Relaxed surfaces of Mg5PdSi (P4/mmm)

Miller indices refer to the conventional cell with roughly a = 4.3 Å, c = 7.1 Å. A slab's termination, or an adsorbate's site, needn't be the most stable one. Unless it was free, the lattice is the bulk crystal's, which may come from another functional.

A (101) slab (40 Mg, 8 Pd and 8 Si atoms), relaxed in r2SCAN:
56
Lattice="4.3423 0 0 0 16.8004 0 0 0 29.1885" pbc="T T F"
Mg 0 16.518 7.494
Mg 0 13.764 7.924
Mg 0 6.764 7.972
Mg 2.171 1.633 8.38
Mg 2.171 9.804 8.356
Si 0 3.04 8.788
Si 0 11.351 8.904
Pd 2.171 15.655 9.051
Mg 2.171 4.589 9.184
Pd 2.171 7.288 9.41
Mg 2.171 12.71 9.821
Mg 0 0.62 10.142
Mg 0 8.963 10.152
Mg 0 14.55 10.762
Mg 0 6.05 10.864
Mg 0 3.267 11.521
Mg 0 11.77 11.727
Mg 2.171 16.206 11.916
Mg 2.171 7.89 12.014
Pd 2.171 5.05 12.724
Pd 2.171 13.425 12.745
Si 0 0.831 12.778
Si 0 9.308 12.825
Mg 2.171 2.219 13.555
Mg 2.171 10.672 13.631
Mg 0 6.751 13.728
Mg 0 15.067 13.721
Mg 0 3.945 14.435
Mg 0 12.277 14.754
Mg 0 1.156 15.468
Mg 0 9.471 15.461
Mg 2.171 5.55 15.557
Mg 2.171 14.003 15.633
Pd 2.171 2.797 16.443
Si 0 6.914 16.363
Si 0 15.392 16.41
Pd 2.171 11.172 16.465
Mg 2.171 8.332 17.175
Mg 2.171 0.016 17.273
Mg 0 4.452 17.462
Mg 0 12.955 17.667
Mg 0 10.172 18.325
Mg 0 1.672 18.426
Mg 0 7.259 19.036
Mg 0 15.602 19.047
Mg 2.171 3.512 19.367
Pd 2.171 8.934 19.778
Mg 2.171 11.633 20.005
Pd 2.171 0.567 20.138
Si 0 4.871 20.284
Si 0 13.182 20.4
Mg 2.171 6.418 20.833
Mg 2.171 14.589 20.808
Mg 0 9.458 21.216
Mg 0 2.458 21.264
Mg 0 16.504 21.695

A (101) slab (20 Mg, 4 Pd and 4 Si atoms), relaxed in r2SCAN with the first 11 atoms held:
28
Lattice="4.3423 0 0 0 8.4002 0 0 0 28.3498" pbc="T T F"
Pd 2.171 2.789 11.897
Si 0 6.989 11.897
Mg 2.171 8.378 12.736
Mg 0 4.477 12.917
Mg 0 1.666 13.755
Mg 0 7.255 14.594
Mg 2.171 3.355 14.775
Pd 2.171 0.544 15.614
Si 0 4.744 15.614
Mg 2.171 6.133 16.453
Mg 0 2.233 16.634
Mg 0 3.99 7.218
Mg 2.171 7.581 7.487
Si 0 0.712 7.937
Mg 2.171 2.129 8.616
Pd 2.171 4.896 8.57
Mg 0 6.582 9.154
Mg 0 3.747 10.126
Mg 0 0.95 10.69
Mg 2.171 5.595 11.149
Mg 0 7.806 17.515
Mg 0 4.96 18.239
Mg 2.171 1.129 18.506
Pd 2.171 6.662 19.336
Si 0 2.517 19.413
Mg 2.171 3.907 19.994
Mg 0 0.093 20.389
Mg 0 5.792 20.944

A (100) slab (40 Mg, 8 Pd and 8 Si atoms), relaxed in r2SCAN:
56
Lattice="4.3423 0 0 0 14.3817 0 0 0 31.6892" pbc="T T F"
Mg 0 5.605 7.204
Mg 0 8.777 7.204
Pd 2.171 7.191 7.826
Si 0 3.415 9.135
Si 0 10.967 9.135
Mg 2.171 5.036 9.309
Mg 2.171 9.345 9.309
Mg 0 0 9.473
Mg 2.171 1.998 9.484
Mg 2.171 12.384 9.484
Mg 0 7.191 9.673
Pd 2.171 0 11.433
Mg 0 1.941 11.545
Mg 0 4.958 11.46
Pd 2.171 7.191 11.494
Mg 0 9.424 11.46
Mg 0 12.44 11.545
Mg 0 7.191 13.391
Mg 2.171 5.191 13.645
Mg 2.171 9.19 13.645
Mg 0 0 13.716
Mg 2.171 1.935 13.743
Si 0 3.527 13.715
Si 0 10.855 13.715
Mg 2.171 12.447 13.743
Mg 0 5.285 15.771
Pd 2.171 7.191 15.78
Mg 0 9.097 15.771
Pd 2.171 0 15.909
Mg 0 1.906 15.918
Mg 0 12.475 15.918
Mg 2.171 5.256 17.946
Mg 2.171 9.126 17.946
Mg 2.171 1.999 18.044
Si 0 3.664 17.975
Mg 0 7.191 17.973
Si 0 10.718 17.975
Mg 2.171 12.382 18.044
Mg 0 0 18.298
Mg 0 5.249 20.144
Mg 0 9.132 20.144
Pd 2.171 0 20.195
Mg 0 2.233 20.23
Mg 0 12.149 20.23
Pd 2.171 7.191 20.256
Mg 0 0 22.016
Mg 2.171 5.193 22.206
Mg 0 7.191 22.216
Mg 2.171 9.189 22.206
Mg 2.171 2.155 22.38
Mg 2.171 12.227 22.38
Si 0 3.776 22.554
Si 0 10.605 22.554
Pd 2.171 0 23.863
Mg 0 1.586 24.485
Mg 0 12.796 24.485

A (112) slab (25 Mg, 5 Pd and 5 Si atoms), relaxed in r2SCAN with the first 7 atoms held:
35
Lattice="6.1409 0 0 0 9.4562 0 0 0 23.887" pbc="T T F"
Mg 1.535 8.439 11.83
Mg 4.606 8.439 11.83
Mg 0 1.48 11.943
Pd 3.07 1.48 11.943
Si 3.07 6.208 11.943
Mg 1.535 3.977 12.057
Mg 4.606 3.977 12.057
Mg 0 5.501 7.092
Si 3.07 0.855 7.216
Mg 1.538 3.036 7.167
Mg 4.603 3.036 7.167
Mg 1.63 8.024 7.401
Mg 4.511 8.024 7.401
Pd 3.07 5.476 7.609
Mg 1.539 0.989 9.46
Mg 4.602 0.989 9.46
Pd 0 3.467 9.644
Mg 3.07 3.471 9.632
Si 0 8.245 9.601
Mg 1.51 5.989 9.721
Mg 4.631 5.989 9.721
Mg 1.51 6.428 14.166
Mg 4.631 6.428 14.166
Pd 0 8.949 14.243
Si 0 4.172 14.286
Mg 3.07 8.946 14.255
Mg 1.539 1.972 14.427
Mg 4.602 1.972 14.427
Pd 3.07 6.941 16.278
Mg 1.63 4.393 16.486
Mg 4.511 4.393 16.486
Si 3.07 2.106 16.671
Mg 1.538 9.381 16.72
Mg 4.603 9.381 16.72
Mg 0 6.915 16.795

A (201) slab (25 Mg, 5 Pd and 5 Si atoms), relaxed in r2SCAN with the first 14 atoms held:
35
Lattice="4.3423 0 0 0 15.0229 0 0 0 25.2826" pbc="T T F"
Mg 0 4.368 10.747
Mg 2.171 11.879 10.747
Pd 2.171 6.256 11.317
Mg 0 13.768 11.317
Mg 2.171 0.633 11.887
Mg 0 8.145 11.887
Si 0 2.187 12.356
Mg 2.171 3.74 12.825
Mg 0 11.252 12.825
Mg 0 5.629 13.395
Pd 2.171 13.14 13.395
Mg 0 0.006 13.966
Mg 2.171 7.517 13.966
Si 0 9.071 14.435
Mg 0 14.927 7.477
Mg 2.171 2.018 7.862
Si 0 3.551 8.073
Mg 0 12.427 8.654
Mg 2.171 4.873 8.751
Pd 2.171 14.48 9.215
Mg 0 6.822 9.374
Mg 0 1.411 9.859
Mg 2.171 8.813 9.967
Si 0 10.283 10.158
Mg 2.171 10.537 14.84
Mg 0 3.146 14.935
Pd 2.171 4.985 15.152
Mg 0 12.597 15.298
Mg 2.171 14.661 16.082
Mg 0 6.307 16.186
Si 0 1.079 16.714
Mg 2.171 2.7 16.832
Pd 2.171 12.13 16.963
Mg 0 10.376 17.101
Mg 0 13.576 17.99
